Relaxed structures from a DFT study of the reaction CH3(g) + H* → CH4(g) (abstraction by a radical) at a surface C atom on H-covered diamond(111)

They can include metastable forms and reference structures, such as a clean host or a free molecule. Learned potentials proposed many of the starting structures, and made any amorphous part.

A slab (C96H32), relaxed in r2SCAN+rVV10 with the first 48 atoms held:
128
Lattice="10.0618 0 0 -5.0309 8.7138 0 0 0 22.5" pbc="T T F"
H 1.258 0.726 6
H 3.773 0.726 6
H 6.289 0.726 6
H 8.804 0.726 6
H 0 2.905 6
H 2.515 2.905 6
H 5.031 2.905 6
H 7.546 2.905 6
H -1.258 5.083 6
H 1.258 5.083 6
H 3.773 5.083 6
H 6.289 5.083 6
H -2.515 7.261 6
H 0 7.261 6
H 2.515 7.261 6
H 5.031 7.261 6
C 1.258 0.726 7.08
C 3.773 0.726 7.08
C 6.289 0.726 7.08
C 8.804 0.726 7.08
C 0 2.905 7.08
C 2.515 2.905 7.08
C 5.031 2.905 7.08
C 7.546 2.905 7.08
C -1.258 5.083 7.08
C 1.258 5.083 7.08
C 3.773 5.083 7.08
C 6.289 5.083 7.08
C -2.515 7.261 7.08
C 0 7.261 7.08
C 2.515 7.261 7.08
C 5.031 7.261 7.08
C 0 0 7.593
C 2.515 0 7.593
C 5.031 0 7.593
C 7.546 0 7.593
C -1.258 2.179 7.593
C 1.258 2.179 7.593
C 3.773 2.179 7.593
C 6.289 2.179 7.593
C -2.515 4.357 7.593
C 0 4.357 7.593
C 2.515 4.357 7.593
C 5.031 4.357 7.593
C -3.773 6.535 7.593
C -1.258 6.535 7.593
C 1.258 6.535 7.593
C 3.773 6.535 7.593
C 0 0 9.134
C 2.515 0 9.134
C 5.031 0 9.134
C 7.546 0 9.134
C -1.258 2.178 9.134
C 1.257 2.178 9.134
C 3.773 2.178 9.134
C 6.289 2.179 9.134
C -2.515 4.357 9.134
C 0 4.357 9.134
C 2.515 4.357 9.134
C 5.031 4.357 9.134
C -3.773 6.535 9.134
C -1.258 6.536 9.134
C 1.258 6.535 9.134
C 3.773 6.535 9.134
C 0 1.452 9.646
C 2.515 1.452 9.646
C 5.031 1.453 9.646
C 7.546 1.452 9.646
C -1.258 3.631 9.646
C 1.258 3.631 9.646
C 3.773 3.631 9.646
C 6.289 3.631 9.646
C -2.516 5.809 9.646
C 0 5.809 9.646
C 2.515 5.809 9.646
C 5.031 5.809 9.646
C -3.773 7.987 9.646
C -1.258 7.988 9.646
C 1.258 7.988 9.646
C 3.773 7.987 9.646
C 0 1.452 11.194
C 2.516 1.452 11.193
C 5.031 1.452 11.194
C 7.547 1.452 11.193
C -1.258 3.631 11.194
C 1.258 3.631 11.194
C 3.773 3.631 11.194
C 6.288 3.631 11.194
C -2.516 5.809 11.194
C 0 5.809 11.193
C 2.515 5.81 11.194
C 5.031 5.809 11.194
C -3.773 7.987 11.194
C -1.258 7.987 11.194
C 1.257 7.988 11.194
C 3.773 7.988 11.194
C 1.258 0.726 11.681
C 3.773 0.726 11.681
C 6.289 0.727 11.681
C 8.804 0.726 11.68
C 0 2.905 11.681
C 2.515 2.904 11.681
C 5.031 2.905 11.681
C 7.546 2.905 11.681
C -1.258 5.083 11.681
C 1.258 5.083 11.681
C 3.773 5.083 11.68
C 6.288 5.083 11.681
C -2.515 7.261 11.681
C 0 7.261 11.681
C 2.515 7.262 11.68
C 5.031 7.261 11.68
H 1.258 0.726 12.785
H 3.773 0.726 12.785
H 6.289 0.727 12.785
H 8.804 0.726 12.785
H 0 2.905 12.785
H 2.515 2.904 12.785
H 5.031 2.905 12.785
H 7.546 2.905 12.785
H -1.257 5.083 12.785
H 1.258 5.083 12.785
H 3.773 5.083 12.785
H 6.288 5.083 12.785
H -2.516 7.261 12.785
H 0 7.261 12.785
H 2.515 7.262 12.785
H 5.031 7.262 12.784

A slab (C96H31, net moment 1 μB), relaxed in r2SCAN+rVV10 with the first 48 atoms held:
127
Lattice="10.0618 0 0 -5.0309 8.7138 0 0 0 22.5" pbc="T T F"
H 1.258 0.726 6
H 3.773 0.726 6
H 6.289 0.726 6
H 8.804 0.726 6
H 0 2.905 6
H 2.515 2.905 6
H 5.031 2.905 6
H 7.546 2.905 6
H -1.258 5.083 6
H 1.258 5.083 6
H 3.773 5.083 6
H 6.289 5.083 6
H -2.515 7.261 6
H 0 7.261 6
H 2.515 7.261 6
H 5.031 7.261 6
C 1.258 0.726 7.08
C 3.773 0.726 7.08
C 6.289 0.726 7.08
C 8.804 0.726 7.08
C 0 2.905 7.08
C 2.515 2.905 7.08
C 5.031 2.905 7.08
C 7.546 2.905 7.08
C -1.258 5.083 7.08
C 1.258 5.083 7.08
C 3.773 5.083 7.08
C 6.289 5.083 7.08
C -2.515 7.261 7.08
C 0 7.261 7.08
C 2.515 7.261 7.08
C 5.031 7.261 7.08
C 0 0 7.593
C 2.515 0 7.593
C 5.031 0 7.593
C 7.546 0 7.593
C -1.258 2.179 7.593
C 1.258 2.179 7.593
C 3.773 2.179 7.593
C 6.289 2.179 7.593
C -2.515 4.357 7.593
C 0 4.357 7.593
C 2.515 4.357 7.593
C 5.031 4.357 7.593
C -3.773 6.535 7.593
C -1.258 6.535 7.593
C 1.258 6.535 7.593
C 3.773 6.535 7.593
C 0 0 9.134
C 5.031 0 9.134
C 7.546 0 9.134
C -1.258 2.178 9.134
C 1.257 2.178 9.134
C 3.774 2.178 9.134
C 6.289 2.179 9.134
C -2.515 4.357 9.134
C -0.001 4.358 9.133
C 2.515 4.357 9.134
C 5.032 4.358 9.133
C -3.773 6.535 9.134
C -1.258 6.535 9.134
C 1.258 6.535 9.134
C 3.773 6.535 9.134
C -2.515 8.712 9.133
C 2.515 1.449 9.64
C 0 1.452 9.648
C 5.031 1.452 9.648
C 7.546 1.452 9.647
C -1.258 3.631 9.647
C 1.255 3.632 9.64
C 3.776 3.632 9.64
C 6.289 3.631 9.647
C -2.515 5.809 9.647
C 0 5.809 9.647
C 2.515 5.81 9.648
C 5.031 5.809 9.647
C -3.773 7.988 9.647
C -1.258 7.988 9.647
C 1.258 7.988 9.647
C 3.773 7.988 9.647
C 0 1.452 11.196
C 2.515 1.455 11.207
C 5.031 1.452 11.196
C 7.546 1.452 11.194
C -1.257 3.631 11.195
C 1.26 3.629 11.207
C 3.771 3.629 11.207
C 6.288 3.631 11.195
C -2.515 5.809 11.194
C 0.001 5.809 11.195
C 2.515 5.81 11.196
C 5.03 5.809 11.195
C -3.773 7.989 11.195
C -1.258 7.989 11.195
C 1.258 7.988 11.194
C 3.773 7.988 11.194
C 2.516 2.905 11.582
C 1.255 0.727 11.687
C 3.776 0.727 11.687
C 6.289 0.726 11.681
C 8.804 0.726 11.681
C -0.001 2.902 11.687
C 5.032 2.902 11.687
C 7.546 2.905 11.681
C -1.257 5.083 11.682
C 1.259 5.085 11.687
C 3.771 5.085 11.687
C 6.288 5.083 11.682
C -2.515 7.262 11.682
C 0 7.262 11.681
C 2.515 7.262 11.681
C 5.031 7.262 11.681
H 1.251 0.724 12.789
H 3.78 0.724 12.789
H 6.29 0.726 12.785
H 8.803 0.726 12.785
H -0.005 2.9 12.789
H 5.036 2.9 12.789
H 7.546 2.904 12.785
H -1.258 5.083 12.786
H 1.259 5.09 12.789
H 3.771 5.09 12.789
H 6.288 5.083 12.786
H -2.515 7.262 12.786
H 0 7.262 12.785
H 2.515 7.263 12.785
H 5.031 7.262 12.785
